Relaxed point defects in MgB12C2 (Imma)

Each is one defect in a periodic cell, named by the atoms that it adds and removes. Nearby atoms may have rearranged, and its site needn't be the most stable one. Unless it was free, the lattice is the bulk crystal's, which may come from another functional.

One interstitial B atom (B97C16Mg8, charge -1), loosely relaxed in r2SCAN:
121
Lattice="-5.603 0 -7.9157 -5.603 0 7.9157 0 9.8023 0" pbc="T T T"
B -5.622 6.541 -7.722
B -5.624 8.167 -7.718
B -4.712 5.522 -6.634
B -4.714 9.185 -6.631
B -5.629 0.943 -6.477
B -5.625 3.96 -6.48
B -7.487 5.475 -5.211
B -3.705 5.531 -5.23
B -7.489 9.234 -5.209
B -3.704 9.177 -5.23
Mg -5.667 7.357 -5.053
C -5.593 1.596 -4.955
C -5.59 3.307 -4.956
B -4.251 0.836 -4.373
B -4.253 4.073 -4.372
B -6.937 0.847 -4.3
B -6.932 4.056 -4.304
B -2.792 1.633 -3.801
B -2.792 3.275 -3.799
B -8.394 1.643 -3.564
B -8.393 3.259 -3.566
B -4.253 5.75 -3.553
B -4.252 8.958 -3.552
B -6.939 5.74 -3.518
B -6.944 8.964 -3.513
C -5.593 6.502 -2.934
C -5.589 8.207 -2.932
Mg -5.723 2.451 -2.83
B -3.715 0.606 -2.706
B -3.716 4.302 -2.707
B -9.314 0.587 -2.613
B -7.475 0.588 -2.614
B -9.313 4.313 -2.614
B -7.474 4.313 -2.614
B -2.792 5.831 -2.528
B -8.393 5.861 -2.502
B -8.394 8.838 -2.503
B -2.791 8.88 -2.528
Mg -2.793 2.455 -1.542
B -5.604 5.845 -1.423
B -5.6 8.859 -1.425
B -4.721 0.601 -1.305
B -4.725 4.3 -1.306
B -10.278 0.59 -1.249
B -6.508 0.591 -1.249
B -10.278 4.315 -1.248
B -6.508 4.311 -1.248
Mg -8.374 2.45 -1.095
C -8.394 6.506 -0.982
C -2.792 6.489 -1.027
C -8.395 8.202 -0.979
C -2.789 8.218 -1.026
B -4.137 5.737 -0.424
B -1.447 5.742 -0.421
B -9.748 5.761 -0.382
B -7.039 5.762 -0.382
B -9.749 8.948 -0.379
B -7.038 8.944 -0.379
B -4.134 8.965 -0.421
B -1.449 8.968 -0.419
B -5.616 1.637 -0.198
B -5.618 3.262 -0.196
B -5.561 6.539 0.193
B -5.56 8.165 0.197
B -4.146 0.846 0.307
B -1.436 0.846 0.308
B -4.149 4.052 0.308
B -1.432 4.059 0.31
B -9.749 0.834 0.426
B -7.036 0.832 0.428
B -9.749 4.069 0.427
B -7.037 4.068 0.429
C -2.79 1.678 0.491
C -2.788 3.229 0.495
C -8.394 1.581 1.023
C -8.395 3.319 1.026
Mg -8.395 7.352 1.121
Mg -2.809 7.353 1.134
B -6.476 5.52 1.282
B -4.647 5.484 1.277
B -0.935 5.486 1.278
B -6.474 9.184 1.284
B -4.648 9.215 1.283
B -0.936 9.22 1.283
B -5.554 0.943 1.44
B -5.556 3.956 1.436
B -2.814 2.45 1.873
B -8.393 0.918 2.52
B -8.394 3.989 2.519
B -2.794 1.049 2.746
B -2.79 3.859 2.745
B -7.479 5.529 2.684
B -3.695 5.476 2.704
B -7.479 9.179 2.685
B -3.697 9.232 2.708
Mg -5.514 7.356 2.86
C -5.593 1.597 2.961
C -5.594 3.308 2.963
B -6.933 0.836 3.543
B -6.933 4.073 3.545
B -4.25 0.848 3.618
B -4.251 4.055 3.614
B -8.394 6.543 3.781
B -2.791 6.532 3.773
B -8.393 8.166 3.783
B -2.793 8.173 3.776
B -4.245 5.738 4.398
B -6.933 5.75 4.363
B -6.933 8.958 4.364
B -4.243 8.965 4.403
C -5.594 6.499 4.981
C -5.597 8.205 4.985
Mg -5.467 2.452 5.085
B -7.472 0.607 5.208
B -7.472 4.301 5.208
B -5.583 5.846 6.493
B -5.587 8.861 6.491
B -6.461 0.603 6.612
B -6.458 4.302 6.611
B -5.57 1.638 7.718
B -5.569 3.264 7.72

One interstitial C atom (B96C17Mg8, charge +2), relaxed in r2SCAN:
121
Lattice="-5.603 0 -7.9157 -5.603 0 7.9157 0 9.8023 0" pbc="T T T"
B -5.598 6.532 -7.797
B -5.599 8.137 -7.796
B -5.599 0.74 -6.567
B -5.598 4.123 -6.567
Mg -5.595 7.336 -5.061
C -5.6 1.148 -4.969
C -5.598 2.436 -5.014
C -5.597 3.724 -4.955
B -7.011 0.657 -4.344
B -4.186 0.658 -4.344
B -7.011 4.215 -4.342
B -4.184 4.216 -4.342
B -8.376 1.616 -3.81
B -2.822 1.616 -3.81
B -8.375 3.255 -3.808
B -2.821 3.255 -3.808
B -6.964 5.78 -3.537
B -4.232 5.78 -3.537
B -6.964 8.892 -3.537
B -4.234 8.892 -3.536
C -5.598 6.493 -2.937
C -5.599 8.178 -2.935
B -7.497 0.587 -2.684
B -3.702 0.586 -2.682
B -7.498 4.284 -2.682
B -3.7 4.284 -2.681
Mg -5.602 2.436 -2.525
B -8.414 5.817 -2.518
B -2.782 5.816 -2.518
B -8.413 8.855 -2.519
B -2.784 8.855 -2.519
B -5.598 5.815 -1.438
B -5.599 8.857 -1.44
B -10.295 0.613 -1.278
B -6.508 0.591 -1.267
B -4.688 0.591 -1.269
B -10.295 4.255 -1.278
B -6.508 4.278 -1.267
B -4.687 4.279 -1.269
Mg -8.444 2.434 -1.08
Mg -2.747 2.435 -1.081
C -8.401 6.483 -1.032
C -2.795 6.484 -1.032
C -8.401 8.189 -1.03
C -2.796 8.189 -1.03
B -9.737 5.736 -0.434
B -7.06 5.728 -0.416
B -4.136 5.728 -0.416
B -1.459 5.737 -0.434
B -9.736 8.934 -0.435
B -7.061 8.945 -0.415
B -4.137 8.946 -0.415
B -1.461 8.934 -0.434
B -5.598 1.617 -0.171
B -5.598 3.251 -0.169
B -5.598 6.526 0.161
B -5.599 8.148 0.163
B -9.732 0.785 0.402
B -7.062 0.813 0.407
B -4.135 0.813 0.407
B -1.465 0.785 0.403
B -9.732 4.08 0.403
B -7.061 4.055 0.409
B -4.135 4.054 0.408
B -1.464 4.081 0.403
C -8.412 1.562 1.022
C -2.787 1.562 1.022
C -8.411 3.306 1.024
C -2.786 3.306 1.025
Mg -8.333 7.336 1.067
Mg -2.869 7.336 1.068
B -10.266 5.584 1.241
B -0.932 5.584 1.243
B -10.266 9.084 1.239
B -0.933 9.084 1.242
B -6.498 5.515 1.265
B -4.699 5.516 1.263
B -6.499 9.157 1.265
B -4.7 9.157 1.264
B -5.599 0.905 1.431
B -5.598 3.964 1.43
B -8.392 0.875 2.511
B -2.805 0.876 2.511
B -8.391 3.994 2.51
B -2.805 3.995 2.511
B -7.466 5.523 2.683
B -3.728 5.525 2.685
B -9.258 5.585 2.665
B -1.935 5.585 2.664
B -9.261 9.086 2.665
B -7.468 9.147 2.684
B -3.728 9.147 2.686
B -1.934 9.087 2.664
C -5.598 1.576 2.927
C -5.597 3.294 2.928
Mg -5.595 7.336 2.871
B -6.94 0.821 3.541
B -4.257 0.822 3.541
B -6.938 4.047 3.542
B -4.258 4.048 3.543
B -8.354 6.533 3.799
B -2.841 6.533 3.799
B -8.356 8.138 3.801
B -2.84 8.137 3.801
B -6.927 5.714 4.369
B -4.269 5.715 4.369
B -6.929 8.955 4.369
B -4.268 8.955 4.369
Mg -5.6 2.432 5.024
C -5.599 6.472 4.974
C -5.599 8.198 4.976
B -7.498 0.619 5.221
B -3.7 0.618 5.223
B -7.498 4.25 5.222
B -3.7 4.251 5.224
B -5.598 5.802 6.463
B -5.599 8.869 6.461
B -6.504 0.614 6.639
B -6.503 4.254 6.639
B -5.598 1.611 7.767
B -5.598 3.253 7.768

One interstitial C atom (B96C17Mg8, charge -2), loosely relaxed in r2SCAN:
121
Lattice="-5.603 0 -7.9157 -5.603 0 7.9157 0 9.8023 0" pbc="T T T"
B -5.569 6.568 -7.756
B -5.577 8.175 -7.729
B -6.487 5.549 -6.647
B -6.487 9.152 -6.607
B -5.603 0.914 -6.457
B -5.637 3.991 -6.502
B -7.482 5.485 -5.238
B -7.464 9.1 -5.171
B -3.695 9.175 -5.213
C -5.598 1.575 -4.953
C -5.595 3.311 -4.977
Mg -5.642 7.319 -5.049
B -4.253 0.834 -4.352
B -6.939 4.052 -4.354
B -4.252 4.074 -4.374
B -6.94 0.797 -4.328
B -2.792 1.636 -3.778
B -2.792 3.273 -3.778
B -8.395 1.595 -3.734
B -8.396 3.225 -3.662
B -4.253 5.746 -3.555
B -6.944 5.722 -3.54
B -6.936 8.933 -3.499
B -4.252 8.961 -3.534
C -5.602 6.501 -2.947
C -5.587 8.208 -2.914
Mg -5.67 2.495 -2.843
B -3.707 0.605 -2.681
B -9.311 4.273 -2.66
B -7.479 4.272 -2.66
B -3.72 4.296 -2.695
B -9.307 0.599 -2.646
B -7.482 0.599 -2.646
B -8.394 5.83 -2.521
B -2.791 5.824 -2.524
B -8.393 8.849 -2.489
B -2.792 8.879 -2.508
B -5.639 5.863 -1.445
B -5.589 8.88 -1.409
Mg -2.79 2.321 -1.318
B -10.258 4.31 -1.267
B -6.529 4.307 -1.267
B -4.769 4.344 -1.332
B -10.3 0.625 -1.246
B -6.487 0.625 -1.244
B -4.668 0.619 -1.237
B -0.913 0.62 -1.236
Mg -8.385 2.484 -1.098
C -8.395 6.506 -1.011
C -2.79 6.514 -1.034
C -8.394 8.219 -0.986
C -2.79 8.217 -1.006
B -4.184 5.801 -0.456
B -1.399 5.802 -0.455
B -9.726 5.77 -0.401
B -7.061 5.771 -0.402
B -9.736 8.976 -0.385
B -7.051 8.975 -0.385
B -4.14 8.953 -0.381
B -1.443 8.954 -0.38
B -5.603 3.291 -0.193
B -5.572 1.653 -0.149
B -4.153 4.201 0.249
B -1.43 4.205 0.248
B -5.615 6.567 0.159
B -5.608 8.173 0.187
C -2.789 3.565 0.286
B -9.747 0.848 0.43
B -7.041 0.847 0.431
B -9.746 4.074 0.415
B -7.04 4.074 0.417
B -4.129 0.788 0.461
B -1.455 0.789 0.46
C -8.395 1.594 1.034
C -8.395 3.325 1.03
Mg -8.395 7.338 1.101
Mg -2.797 7.27 1.123
C -2.793 1.374 1.197
B -10.289 5.544 1.269
B -6.501 5.543 1.27
B -4.699 5.55 1.267
B -4.7 9.149 1.308
B -10.282 9.178 1.288
B -6.508 9.177 1.29
B -5.546 3.99 1.413
B -5.584 0.914 1.459
C -2.799 2.815 1.492
B -8.394 0.922 2.539
B -8.394 3.989 2.526
B -2.792 0.768 2.626
B -2.793 3.785 2.649
B -9.299 5.534 2.683
B -7.488 5.532 2.681
B -3.701 5.486 2.678
B -3.72 9.1 2.746
B -7.489 9.176 2.701
C -5.59 3.312 2.938
Mg -5.535 7.319 2.863
C -5.587 1.575 2.963
B -6.934 4.074 3.542
B -6.932 0.833 3.564
B -4.246 0.798 3.589
B -4.247 4.052 3.563
B -8.393 6.541 3.788
B -2.792 6.494 3.783
B -2.792 8.112 3.843
B -8.395 8.163 3.802
B -6.932 5.746 4.36
B -4.241 5.722 4.376
B -4.248 8.934 4.417
B -6.934 8.96 4.381
C -5.584 6.503 4.969
C -5.598 8.209 5.002
Mg -5.523 2.495 5.07
B -7.48 0.606 5.233
B -7.465 4.295 5.219
B -5.546 5.863 6.47
B -5.596 8.881 6.505
B -6.413 4.345 6.583
B -5.583 3.292 7.723
B -5.615 1.654 7.765

One interstitial C atom (B96C17Mg8, charge +1, atomic moments summing to 0.7 μB), loosely relaxed in r2SCAN:
121
Lattice="-5.603 0 -7.9157 -5.603 0 7.9157 0 9.8023 0" pbc="T T T"
B -5.598 6.535 -7.808
B -5.599 8.137 -7.806
B -5.598 0.767 -6.551
B -5.598 4.102 -6.552
Mg -5.595 7.336 -5.064
C -5.598 1.154 -5.007
C -5.598 3.715 -5.01
C -5.598 2.436 -4.646
B -6.979 0.647 -4.351
B -4.217 0.649 -4.351
B -6.979 4.222 -4.352
B -4.217 4.222 -4.351
B -8.365 1.613 -3.814
B -2.832 1.614 -3.814
B -8.365 3.256 -3.813
B -2.832 3.257 -3.813
B -6.965 5.781 -3.54
B -4.231 5.782 -3.54
B -6.966 8.889 -3.539
B -4.231 8.89 -3.538
C -5.599 6.495 -2.937
C -5.598 8.176 -2.936
B -7.496 0.579 -2.69
B -3.703 0.58 -2.688
B -7.495 4.29 -2.69
B -3.703 4.291 -2.688
B -8.412 5.818 -2.523
B -2.785 5.819 -2.523
B -8.412 8.853 -2.524
B -2.784 8.854 -2.524
Mg -5.603 2.434 -2.449
B -5.598 5.815 -1.44
B -5.598 8.855 -1.44
B -10.295 0.613 -1.284
B -6.511 0.585 -1.267
B -4.683 0.584 -1.268
B -10.294 4.256 -1.284
B -6.512 4.282 -1.266
B -4.684 4.283 -1.268
Mg -8.46 2.435 -1.084
Mg -2.732 2.435 -1.084
C -8.401 6.483 -1.034
C -2.794 6.483 -1.033
C -8.402 8.189 -1.032
C -2.794 8.189 -1.033
B -9.739 5.736 -0.438
B -7.06 5.729 -0.416
B -4.136 5.728 -0.416
B -1.457 5.737 -0.438
B -9.739 8.936 -0.437
B -7.061 8.942 -0.415
B -4.135 8.942 -0.415
B -1.459 8.936 -0.437
B -5.598 1.613 -0.17
B -5.598 3.252 -0.168
B -5.599 6.525 0.161
B -5.598 8.146 0.163
B -9.739 0.787 0.4
B -7.064 0.811 0.407
B -4.133 0.811 0.407
B -1.458 0.787 0.4
B -9.74 4.081 0.4
B -7.063 4.055 0.408
B -4.134 4.055 0.408
B -1.456 4.081 0.401
C -8.412 1.56 1.018
C -2.785 1.56 1.019
C -8.413 3.308 1.021
C -2.785 3.308 1.021
Mg -8.366 7.335 1.068
Mg -2.836 7.335 1.069
B -10.275 5.581 1.23
B -0.922 5.58 1.232
B -10.276 9.09 1.231
B -0.923 9.091 1.233
B -6.499 5.515 1.265
B -4.699 5.516 1.263
B -6.499 9.155 1.265
B -4.699 9.154 1.264
B -5.598 0.902 1.43
B -5.599 3.965 1.429
B -8.403 0.874 2.512
B -2.794 0.873 2.512
B -8.402 3.997 2.511
B -2.794 3.996 2.511
B -7.471 5.524 2.681
B -3.724 5.524 2.682
B -9.264 5.587 2.662
B -1.931 5.586 2.66
B -9.265 9.086 2.663
B -7.472 9.148 2.681
B -3.724 9.146 2.683
B -1.931 9.085 2.661
C -5.597 1.575 2.924
C -5.598 3.295 2.927
Mg -5.595 7.336 2.867
B -6.945 0.823 3.539
B -4.251 0.822 3.539
B -6.944 4.05 3.54
B -4.252 4.048 3.54
B -8.355 6.535 3.796
B -2.841 6.534 3.796
B -8.355 8.137 3.799
B -2.841 8.136 3.799
B -6.929 5.718 4.364
B -4.267 5.716 4.364
B -6.93 8.955 4.365
B -4.266 8.954 4.365
Mg -5.601 2.433 5.025
C -5.598 6.471 4.967
C -5.6 8.2 4.968
B -7.501 0.618 5.215
B -3.697 0.616 5.217
B -7.501 4.253 5.216
B -3.696 4.253 5.217
B -5.598 5.802 6.455
B -5.599 8.87 6.454
B -6.503 0.613 6.633
B -6.503 4.256 6.633
B -5.598 1.614 7.759
B -5.598 3.254 7.761

One interstitial C atom (B96C17Mg8, charge +3, atomic moments summing to 0.7 μB), relaxed in r2SCAN:
121
Lattice="-5.603 0 -7.9157 -5.603 0 7.9157 0 9.8023 0" pbc="T T T"
B -5.596 8.169 -7.759
B -5.589 6.537 -7.734
B -6.464 9.193 -6.625
B -5.603 3.973 -6.473
B -5.594 1.057 -6.342
B -7.502 5.518 -5.23
B -3.709 5.52 -5.223
B -7.474 9.184 -5.225
Mg -5.682 7.263 -5.023
C -5.612 3.327 -4.942
C -5.669 1.64 -4.82
B -6.953 4.074 -4.364
B -4.265 4.07 -4.353
B -6.989 0.841 -4.317
B -4.34 0.864 -4.211
B -8.433 1.635 -3.784
B -8.412 3.263 -3.79
B -2.805 3.265 -3.783
B -2.829 1.64 -3.745
B -6.949 5.734 -3.543
B -4.261 5.735 -3.54
B -6.948 8.962 -3.54
B -4.285 8.965 -3.539
C -5.604 6.487 -2.932
C -5.607 8.205 -2.935
Mg -5.622 2.539 -2.765
B -7.528 0.615 -2.67
B -1.908 0.628 -2.67
B -7.497 4.285 -2.699
B -3.706 4.278 -2.68
B -3.699 0.612 -2.624
B -8.407 5.817 -2.528
B -2.799 5.823 -2.515
B -8.404 8.863 -2.542
B -2.798 8.871 -2.505
B -5.6 5.817 -1.436
B -5.601 8.871 -1.434
B -6.519 0.617 -1.267
B -0.907 0.631 -1.278
Mg -8.353 2.595 -1.274
B -10.295 4.282 -1.274
B -6.505 4.275 -1.27
B -4.689 4.274 -1.265
B -0.902 4.277 -1.266
B -4.704 0.616 -1.248
Mg -2.816 2.516 -1.077
C -8.386 8.157 -1.051
C -8.396 6.474 -1.032
C -2.796 6.489 -1.016
C -2.794 8.206 -1.002
B -9.723 8.868 -0.518
B -9.74 5.732 -0.413
B -7.058 5.723 -0.418
B -4.141 5.73 -0.41
B -1.453 5.74 -0.407
B -7.062 8.935 -0.417
B -4.144 8.96 -0.399
B -1.449 8.972 -0.4
B -5.607 1.63 -0.158
B -5.6 3.253 -0.165
B -9.541 0.75 0.042
B -5.605 6.526 0.168
B -5.602 8.149 0.175
B -7.04 0.786 0.413
B -4.132 0.823 0.419
B -1.423 0.858 0.421
B -9.752 4.061 0.409
B -7.052 4.05 0.406
B -4.141 4.057 0.417
B -1.452 4.059 0.417
C -2.772 1.597 1.023
C -8.372 1.655 0.97
C -8.412 3.298 1.011
C -2.794 3.306 1.028
Mg -8.334 7.234 1.087
Mg -2.845 7.3 1.106
B -10.222 9.11 1.24
B -10.293 5.519 1.275
B -6.511 5.508 1.27
B -4.699 5.515 1.268
B -0.906 5.521 1.274
B -6.512 9.157 1.283
B -4.694 9.162 1.274
B -5.593 0.909 1.45
B -5.601 3.969 1.436
C -9.637 0.854 1.555
B -2.8 0.916 2.523
B -8.41 3.975 2.534
B -2.802 3.974 2.521
B -8.413 0.901 2.612
B -7.495 5.514 2.687
B -3.71 5.519 2.686
B -9.291 9.134 2.674
B -7.476 9.156 2.703
B -3.697 9.164 2.673
C -5.621 1.591 2.938
C -5.607 3.303 2.932
Mg -5.55 7.293 2.856
B -4.27 0.82 3.527
B -6.945 4.059 3.547
B -4.264 4.064 3.54
B -6.921 0.831 3.57
B -8.407 6.529 3.783
B -2.802 6.532 3.785
B -8.382 8.153 3.817
B -2.794 8.154 3.776
B -4.262 8.947 4.345
B -6.943 5.732 4.368
B -4.264 5.734 4.365
B -6.946 8.95 4.379
Mg -5.6 2.531 5.035
C -5.606 6.485 4.976
C -5.608 8.191 4.964
B -3.721 0.603 5.188
B -7.495 4.275 5.23
B -3.716 4.286 5.218
B -5.617 8.851 6.446
B -4.731 0.597 6.541
B -5.6 5.828 6.482
B -5.58 1.636 7.693
B -5.585 3.26 7.744

One interstitial C atom (B96C17Mg8, charge -1, atomic moments summing to 0.6 μB), loosely relaxed in r2SCAN:
121
Lattice="-5.603 0 -7.9157 -5.603 0 7.9157 0 9.8023 0" pbc="T T T"
B -5.564 6.569 -7.758
B -5.573 8.176 -7.731
B -6.488 5.554 -6.654
B -6.486 9.146 -6.609
B -5.602 0.911 -6.453
B -5.634 3.996 -6.5
B -7.494 5.468 -5.24
B -7.468 9.099 -5.17
B -3.694 9.175 -5.213
C -5.602 1.572 -4.953
C -5.598 3.31 -4.976
Mg -5.607 7.33 -5.049
B -4.253 0.832 -4.352
B -4.251 4.073 -4.376
B -6.937 0.79 -4.321
B -6.934 4.044 -4.333
B -2.792 1.637 -3.779
B -2.792 3.273 -3.78
B -8.395 1.592 -3.735
B -8.395 3.226 -3.673
B -6.94 5.718 -3.552
B -4.254 5.744 -3.557
B -6.934 8.931 -3.502
B -4.252 8.962 -3.533
C -5.605 6.501 -2.952
C -5.589 8.208 -2.914
Mg -5.635 2.48 -2.845
B -3.707 0.607 -2.68
B -9.299 4.277 -2.652
B -7.491 4.276 -2.653
B -3.719 4.296 -2.697
B -9.305 0.594 -2.645
B -7.486 0.594 -2.646
B -8.394 5.817 -2.514
B -2.791 5.825 -2.526
B -8.394 8.851 -2.486
B -2.791 8.88 -2.508
B -5.639 5.86 -1.452
B -5.588 8.883 -1.412
Mg -2.788 2.338 -1.334
B -10.255 4.307 -1.262
B -6.532 4.306 -1.261
B -4.774 4.342 -1.338
B -10.301 0.629 -1.242
B -6.486 0.63 -1.241
B -4.669 0.62 -1.239
B -0.912 0.621 -1.237
Mg -8.39 2.47 -1.073
C -8.394 6.506 -1.013
C -2.79 6.518 -1.038
C -8.394 8.219 -0.987
C -2.791 8.217 -1.01
B -4.182 5.803 -0.463
B -1.4 5.803 -0.462
B -9.723 5.764 -0.4
B -7.065 5.764 -0.402
B -9.735 8.98 -0.385
B -7.053 8.979 -0.386
B -4.137 8.955 -0.382
B -1.446 8.956 -0.381
B -5.595 3.293 -0.188
B -5.566 1.654 -0.145
B -4.154 4.215 0.245
B -1.428 4.216 0.246
B -5.622 6.568 0.157
B -5.613 8.176 0.184
C -2.79 3.571 0.289
B -9.747 0.847 0.432
B -7.042 0.846 0.432
B -9.744 4.075 0.416
B -7.044 4.075 0.417
B -4.125 0.787 0.464
B -1.458 0.787 0.464
C -8.395 1.597 1.037
C -8.394 3.325 1.031
Mg -8.396 7.346 1.104
Mg -2.794 7.284 1.098
C -2.793 1.377 1.204
B -10.292 5.545 1.273
B -6.498 5.544 1.273
B -4.698 5.556 1.26
B -4.701 9.146 1.305
B -10.283 9.178 1.289
B -6.508 9.178 1.291
B -5.551 3.996 1.416
B -5.584 0.911 1.463
C -2.794 2.819 1.484
B -8.394 0.923 2.539
B -8.394 3.988 2.524
B -2.792 0.759 2.625
B -2.792 3.82 2.652
B -9.297 5.534 2.682
B -7.489 5.533 2.681
B -3.689 5.469 2.677
B -3.716 9.098 2.748
B -7.49 9.176 2.702
C -5.587 3.31 2.94
Mg -5.572 7.329 2.866
C -5.583 1.572 2.963
B -6.935 4.074 3.54
B -6.933 0.832 3.564
B -4.249 0.791 3.595
B -4.252 4.045 3.584
B -8.394 6.541 3.787
B -2.791 6.488 3.788
B -2.792 8.107 3.842
B -8.394 8.163 3.803
B -6.932 5.744 4.358
B -4.245 5.718 4.364
B -4.252 8.932 4.414
B -6.934 8.962 4.382
C -5.581 6.501 4.964
C -5.598 8.208 5.002
Mg -5.555 2.48 5.071
B -7.481 0.608 5.234
B -7.466 4.295 5.218
B -5.546 5.861 6.464
B -5.598 8.883 6.504
B -6.409 4.342 6.579
B -5.589 3.294 7.727
B -5.619 1.654 7.771

Mg in place of one B atom (B95C16Mg9, charge +1), loosely relaxed in r2SCAN:
120
Lattice="-5.603 0 -7.9157 -5.603 0 7.9157 0 9.8023 0" pbc="T T T"
B -5.612 6.535 -7.763
B -5.586 8.156 -7.786
B -6.442 9.192 -6.707
B -5.569 4.051 -6.478
Mg -6.517 2.078 -6.214
B -7.416 9.214 -5.277
B -7.498 5.541 -5.226
B -3.732 9.193 -5.243
Mg -5.538 7.409 -5.055
C -5.579 3.384 -4.88
C -5.559 1.736 -4.503
B -6.889 0.876 -4.284
B -4.258 0.869 -4.321
B -6.938 4.118 -4.336
B -4.247 4.113 -4.345
B -8.412 1.639 -3.791
B -2.782 1.635 -3.781
B -8.397 3.268 -3.781
B -2.799 3.265 -3.783
B -6.922 8.981 -3.558
B -6.945 5.758 -3.542
B -4.251 5.752 -3.541
B -4.255 8.977 -3.548
C -5.599 6.502 -2.938
C -5.596 8.22 -2.935
B -7.531 0.607 -2.667
B -3.667 0.604 -2.675
B -7.501 4.287 -2.677
B -3.7 4.29 -2.681
Mg -5.622 2.511 -2.569
B -8.404 5.826 -2.52
B -2.794 5.826 -2.52
B -8.395 8.867 -2.549
B -2.79 8.87 -2.537
B -5.601 5.832 -1.434
B -5.605 8.881 -1.444
B -6.53 0.617 -1.267
B -4.692 0.615 -1.274
B -10.291 4.272 -1.272
B -6.514 4.294 -1.255
B -4.687 4.293 -1.26
B -0.9 4.269 -1.273
Mg -2.814 2.454 -1.195
Mg -8.446 2.444 -1.092
C -8.391 8.191 -1.059
C -8.402 6.487 -1.024
C -2.804 6.491 -1.024
C -2.81 8.188 -1.027
B -1.476 8.957 -0.462
B -9.743 5.739 -0.416
B -7.062 5.742 -0.405
B -4.142 5.742 -0.407
B -1.458 5.742 -0.42
B -9.737 8.886 -0.446
B -7.07 8.957 -0.425
B -4.155 8.953 -0.42
B -5.624 1.634 -0.169
B -5.603 3.267 -0.16
B -1.541 0.751 0.184
B -5.604 6.541 0.17
B -5.612 8.163 0.164
B -9.76 0.775 0.421
B -7.096 0.814 0.409
B -4.18 0.822 0.4
B -9.733 4.074 0.407
B -7.063 4.068 0.417
B -4.144 4.079 0.412
B -1.454 4.101 0.398
C -8.472 1.601 1.032
C -2.839 1.557 0.965
C -8.413 3.311 1.027
C -2.799 3.33 1.012
Mg -8.421 7.376 1.095
Mg -2.81 7.352 1.093
B -10.229 9.102 1.205
B -10.288 5.548 1.267
B -6.509 5.529 1.274
B -4.697 5.532 1.274
B -0.906 5.55 1.273
B -6.526 9.167 1.265
B -4.706 9.173 1.263
B -5.624 0.916 1.433
B -5.601 3.983 1.44
B -8.429 0.923 2.527
B -2.798 0.901 2.515
B -8.404 3.986 2.53
B -2.8 3.998 2.539
B -9.295 5.54 2.69
B -7.491 5.529 2.688
B -3.706 5.535 2.69
B -7.519 9.172 2.669
B -3.679 9.179 2.659
Mg -5.628 7.337 2.844
C -5.602 1.584 2.924
C -5.597 3.312 2.934
B -6.953 0.826 3.516
B -4.257 0.837 3.538
B -6.943 4.067 3.547
B -4.257 4.067 3.551
B -8.395 6.545 3.79
B -2.797 6.55 3.787
B -8.408 8.167 3.78
B -2.765 8.175 3.759
B -6.941 8.945 4.334
B -4.243 8.954 4.342
B -6.939 5.734 4.366
B -4.256 5.738 4.366
C -5.591 8.19 4.939
Mg -5.634 2.441 5.019
C -5.597 6.478 4.968
B -7.478 0.593 5.174
B -3.699 0.607 5.225
B -7.493 4.278 5.226
B -3.705 4.277 5.23
B -5.586 8.853 6.432
B -6.505 0.578 6.528
B -5.599 5.818 6.471
B -4.72 0.629 6.628
B -5.689 1.591 7.626
B -5.593 3.244 7.754
